Relaxed structures: Fm-3m Co2MnAl(111) on P63/mmc Ru(0001)

3 cells of Co2MnAl(111) on 7 of Ru(0001), with [11-2] along [5-4-10]; the film is strained by +3.3% and +3.3% in the plane and −3.6% along its normal. The learned potential PET-MAD placed the film on the substrate, for up to three pairs of terminations. DFT then relaxed up to 6 Å on each side of the interface, with the rest of the substrate held and the rest of the film rigid, and the same atoms of each slab alone.

The interface (12 Al, 24 Co, 12 Mn and 42 Ru atoms), relaxed in r2SCAN+rVV10:
90
Lattice="-1.3496 7.0126 0 -5.3983 -4.6751 0 0 0 38.4" pbc="T T F"
Ru -5.397 -3.118 7.14
Ru -4.048 -0.78 7.14
Ru -1.349 -0.78 7.14
Ru -5.397 1.557 7.14
Ru -2.698 1.557 7.14
Ru -4.048 3.895 7.14
Ru -1.349 3.895 7.14
Ru -5.398 -1.558 9.192
Ru -2.699 -1.558 9.192
Ru -4.049 0.779 9.192
Ru -1.349 0.78 9.192
Ru -5.398 3.117 9.192
Ru -2.699 3.117 9.192
Ru -1.349 5.455 9.192
Ru -5.399 -3.118 11.344
Ru -4.049 -0.78 11.344
Ru -1.35 -0.78 11.344
Ru -5.399 1.557 11.344
Ru -2.7 1.557 11.344
Ru -4.049 3.895 11.344
Ru -1.35 3.895 11.344
Ru -5.411 -1.553 13.484
Ru -2.69 -1.558 13.483
Ru -4.057 0.794 13.486
Ru -1.363 0.766 13.486
Ru -5.405 3.104 13.483
Ru -2.688 3.112 13.485
Ru -1.352 5.454 13.508
Ru -4.041 -0.759 15.547
Ru -5.423 -3.125 15.555
Ru -2.699 1.558 15.601
Ru -4.032 3.876 15.556
Ru -1.326 -0.792 15.656
Ru -5.421 1.54 15.659
Ru -1.355 3.922 15.651
Ru -5.326 -1.576 17.603
Ru -2.761 -1.615 17.613
Ru -5.422 3.194 17.616
Ru -3.987 0.728 17.701
Ru -1.342 0.853 17.71
Ru -2.765 3.084 17.709
Ru -1.343 5.448 18.121
Mn -2.155 -0.619 19.638
Mn -4.798 2.177 19.635
Mn -1.069 3.049 19.642
Co -4.525 -0.132 20.085
Co -0.306 0.77 20.096
Co -3.194 3.974 20.097
Al -1.322 5.432 21.048
Al -4.024 -2.359 21.09
Al -2.677 1.534 21.111
Co -2.228 -0.808 21.917
Co -4.926 2.323 21.916
Co -0.864 3.092 21.919
Mn -4.475 -0.024 22.678
Mn -0.42 0.754 22.679
Mn -3.122 3.876 22.68
Co -4.022 -2.361 23.503
Co -2.672 1.535 23.502
Co -1.322 5.431 23.487
Al -2.219 -0.803 24.323
Al -4.921 2.312 24.322
Al -0.872 3.094 24.323
Co -4.469 -0.024 25.14
Co -0.421 0.755 25.14
Co -3.12 3.872 25.14
Mn -4.019 -2.362 25.925
Mn -2.67 1.534 25.925
Mn -1.32 5.43 25.925
Co -2.22 -0.803 26.71
Co -4.919 2.314 26.71
Co -0.871 3.093 26.71
Al -4.469 -0.024 27.496
Al -0.421 0.755 27.496
Al -3.12 3.872 27.496
Co -4.019 -2.362 28.281
Co -2.67 1.534 28.281
Co -1.32 5.43 28.281
Mn -2.22 -0.803 29.067
Mn -4.919 2.314 29.067
Mn -0.871 3.093 29.067
Co -4.469 -0.024 29.852
Co -0.421 0.755 29.852
Co -3.12 3.872 29.852
Al -4.019 -2.362 30.638
Al -2.67 1.534 30.638
Al -1.32 5.43 30.638
Co -2.22 -0.803 31.423
Co -4.919 2.314 31.423
Co -0.871 3.093 31.423

The strained slab of Fm-3m Co2MnAl(111) alone (12 Al, 24 Co and 12 Mn atoms), relaxed in r2SCAN+rVV10:
48
Lattice="-1.3496 7.0126 0 -5.3983 -4.6751 0 0 0 25.6" pbc="T T F"
Mn -2.203 -0.813 6.735
Mn -4.902 2.304 6.735
Mn -0.854 3.083 6.735
Co -4.453 -0.033 7.57
Co -0.405 0.746 7.57
Co -3.104 3.862 7.57
Al -4.002 -2.371 8.374
Al -2.653 1.524 8.374
Al -1.303 5.42 8.374
Co -2.202 -0.813 9.125
Co -4.901 2.303 9.125
Co -0.853 3.083 9.125
Mn -4.452 -0.034 9.977
Mn -0.403 0.745 9.977
Mn -3.102 3.862 9.977
Co -4.002 -2.372 10.764
Co -2.652 1.524 10.764
Co -1.303 5.42 10.764
Al -2.201 -0.814 11.567
Al -4.9 2.303 11.567
Al -0.851 3.082 11.567
Co -4.45 -0.035 12.407
Co -0.402 0.745 12.407
Co -3.101 3.861 12.407
Mn -4.001 -2.372 13.193
Mn -2.651 1.524 13.193
Mn -1.301 5.42 13.193
Co -2.201 -0.814 13.978
Co -4.9 2.303 13.978
Co -0.852 3.082 13.978
Al -4.45 -0.035 14.764
Al -0.402 0.745 14.764
Al -3.101 3.861 14.764
Co -4.001 -2.372 15.549
Co -2.651 1.524 15.549
Co -1.301 5.42 15.549
Mn -2.201 -0.814 16.334
Mn -4.9 2.303 16.334
Mn -0.852 3.082 16.334
Co -4.45 -0.035 17.12
Co -0.402 0.745 17.12
Co -3.101 3.861 17.12
Al -4.001 -2.372 17.905
Al -2.651 1.524 17.905
Al -1.301 5.42 17.905
Co -2.201 -0.814 18.691
Co -4.9 2.303 18.691
Co -0.852 3.082 18.691

The interface (12 Al, 24 Co, 12 Mn and 42 Ru atoms), relaxed in r2SCAN+rVV10:
90
Lattice="-1.3496 7.0126 0 -5.3983 -4.6751 0 0 0 38.4" pbc="T T F"
Ru -5.397 -3.118 7.131
Ru -4.048 -0.78 7.131
Ru -1.349 -0.78 7.131
Ru -5.397 1.557 7.131
Ru -2.698 1.557 7.131
Ru -4.048 3.895 7.131
Ru -1.349 3.895 7.131
Ru -5.398 -1.558 9.183
Ru -2.699 -1.558 9.183
Ru -4.049 0.779 9.183
Ru -1.349 0.78 9.183
Ru -5.398 3.117 9.183
Ru -2.699 3.117 9.183
Ru -1.349 5.455 9.183
Ru -5.399 -3.118 11.334
Ru -4.049 -0.78 11.334
Ru -1.35 -0.78 11.334
Ru -5.399 1.557 11.334
Ru -2.7 1.557 11.334
Ru -4.049 3.895 11.334
Ru -1.35 3.895 11.334
Ru -5.402 -1.559 13.472
Ru -2.711 -1.554 13.477
Ru -4.052 0.772 13.479
Ru -1.344 0.784 13.478
Ru -5.408 3.119 13.478
Ru -2.697 3.121 13.477
Ru -1.353 5.443 13.478
Ru -5.401 -3.097 15.633
Ru -4.067 -0.79 15.633
Ru -1.351 -0.779 15.562
Ru -5.404 1.546 15.582
Ru -2.688 1.562 15.58
Ru -4.059 3.904 15.58
Ru -1.336 3.888 15.634
Ru -4.009 0.776 17.646
Ru -5.422 3.085 17.646
Ru -2.72 3.153 17.646
Ru -2.664 -1.524 17.664
Ru -1.341 0.731 17.664
Ru -1.398 5.472 17.665
Ru -5.401 -1.557 17.885
Co -5.396 1.235 19.608
Co -2.415 1.724 19.608
Co -4.327 4.059 19.607
Mn -5.319 -3.706 19.969
Mn -3.576 -0.416 19.969
Mn -1.896 4.127 19.967
Co -1.349 -0.778 20.79
Co -5.398 -1.558 20.953
Co -4.048 2.338 21.05
Al -3.151 -2.258 21.903
Al -5.915 0.74 21.903
Al -1.73 1.52 21.904
Co -4.92 -3.9 22.536
Co -3.609 0.028 22.535
Co -2.267 3.875 22.533
Mn -5.399 -1.557 23.396
Mn -1.35 -0.779 23.365
Mn -4.049 2.339 23.464
Co -3.151 -2.331 24.239
Co -5.853 0.777 24.239
Co -1.796 1.559 24.239
Al -4.95 -3.894 25.045
Al -3.6 0.002 25.045
Al -2.251 3.897 25.045
Co -5.4 -1.557 25.83
Co -1.351 -0.778 25.83
Co -4.05 2.339 25.83
Mn -3.15 -2.336 26.616
Mn -5.85 0.781 26.616
Mn -1.801 1.56 26.616
Co -4.95 -3.894 27.401
Co -3.6 0.002 27.401
Co -2.251 3.897 27.401
Al -5.4 -1.557 28.187
Al -1.351 -0.778 28.187
Al -4.05 2.339 28.187
Co -3.15 -2.336 28.972
Co -5.85 0.781 28.972
Co -1.801 1.56 28.972
Mn -4.95 -3.894 29.758
Mn -3.6 0.002 29.758
Mn -2.251 3.897 29.758
Co -5.4 -1.557 30.543
Co -1.351 -0.778 30.543
Co -4.05 2.339 30.543
Al -3.15 -2.336 31.328
Al -5.85 0.781 31.328
Al -1.801 1.56 31.328

The strained slab of Fm-3m Co2MnAl(111) alone (12 Al, 24 Co and 12 Mn atoms), relaxed in r2SCAN+rVV10:
48
Lattice="-1.3496 7.0126 0 -5.3983 -4.6751 0 0 0 25.6" pbc="T T F"
Co -6.003 0.853 6.762
Co -1.735 1.243 6.795
Co -3.002 -2.313 6.977
Mn -2.049 3.716 7.527
Mn -3.762 0.113 7.569
Mn -4.912 -3.919 7.658
Co -1.448 -0.827 8.009
Co -5.273 -1.614 8.246
Co -3.995 2.439 8.207
Al -5.839 0.773 9.165
Al -1.767 1.542 9.187
Al -3.131 -2.351 9.308
Co -4.923 -3.909 10.007
Co -3.585 0.002 9.968
Co -2.213 3.878 9.956
Mn -5.375 -1.561 10.749
Mn -1.329 -0.79 10.735
Mn -4.017 2.329 10.747
Co -3.125 -2.344 11.623
Co -5.822 0.773 11.569
Co -1.771 1.553 11.577
Al -4.924 -3.902 12.407
Al -3.574 -0.006 12.407
Al -2.224 3.89 12.407
Co -5.374 -1.564 13.193
Co -1.325 -0.785 13.193
Co -4.024 2.332 13.193
Mn -3.124 -2.343 13.978
Mn -5.823 0.773 13.978
Mn -1.775 1.553 13.978
Co -4.924 -3.902 14.764
Co -3.574 -0.006 14.764
Co -2.224 3.89 14.764
Al -5.374 -1.564 15.549
Al -1.325 -0.785 15.549
Al -4.024 2.332 15.549
Co -3.124 -2.343 16.334
Co -5.823 0.773 16.334
Co -1.775 1.553 16.334
Mn -4.924 -3.902 17.12
Mn -3.574 -0.006 17.12
Mn -2.224 3.89 17.12
Co -5.374 -1.564 17.905
Co -1.325 -0.785 17.905
Co -4.024 2.332 17.905
Al -3.124 -2.343 18.691
Al -5.823 0.773 18.691
Al -1.775 1.553 18.691
